Relaxed crystal structures

CaGaN (P4/nmm), relaxed in PBE:
{"group": "P4/nmm", "origin": 2, "cell": {"a": 3.591, "c": 7.564}, "sites": [["Ga", "2c", 0.25, 0.25, 0.0831], ["N", "2c", 0.25, 0.25, 0.3294], ["Ca", "2c", 0.25, 0.25, 0.6484]]}

Ca2PrPbN (P4/mmm), relaxed in PBE:
{"group": "P4/mmm", "cell": {"a": 4.912, "c": 5.116}, "sites": [["Pb", "1a", 0, 0, 0], ["N", "1d", 0.5, 0.5, 0.5], ["Pr", "1c", 0.5, 0.5, 0], ["Ca", "2e", 0, 0.5, 0.5]]}

Ca2SmPbN (P4/mmm), relaxed in PBE:
{"group": "P4/mmm", "cell": {"a": 4.894, "c": 4.986}, "sites": [["Pb", "1a", 0, 0, 0], ["N", "1d", 0.5, 0.5, 0.5], ["Sm", "1c", 0.5, 0.5, 0], ["Ca", "2e", 0, 0.5, 0.5]]}

SmN (Fm-3m), relaxed in PBE:
{"group": "Fm-3m", "cell": {"a": 5.069}, "sites": [["Sm", "4a", 0, 0, 0], ["N", "4b", 0.5, 0.5, 0.5]]}

Ca3La3Tl2N2 (Cmmm), relaxed in PBE:
{"group": "Cmmm", "cell": {"a": 10.137, "b": 9.962, "c": 5.105}, "sites": [["La", "2a", 0, 0, 0], ["La", "4h", 0.2593, 0, 0.5], ["Ca", "2b", 0.5, 0, 0], ["Ca", "4e", 0.25, 0.25, 0], ["Tl", "4j", 0, 0.2493, 0.5], ["N", "4g", 0.2446, 0, 0]]}
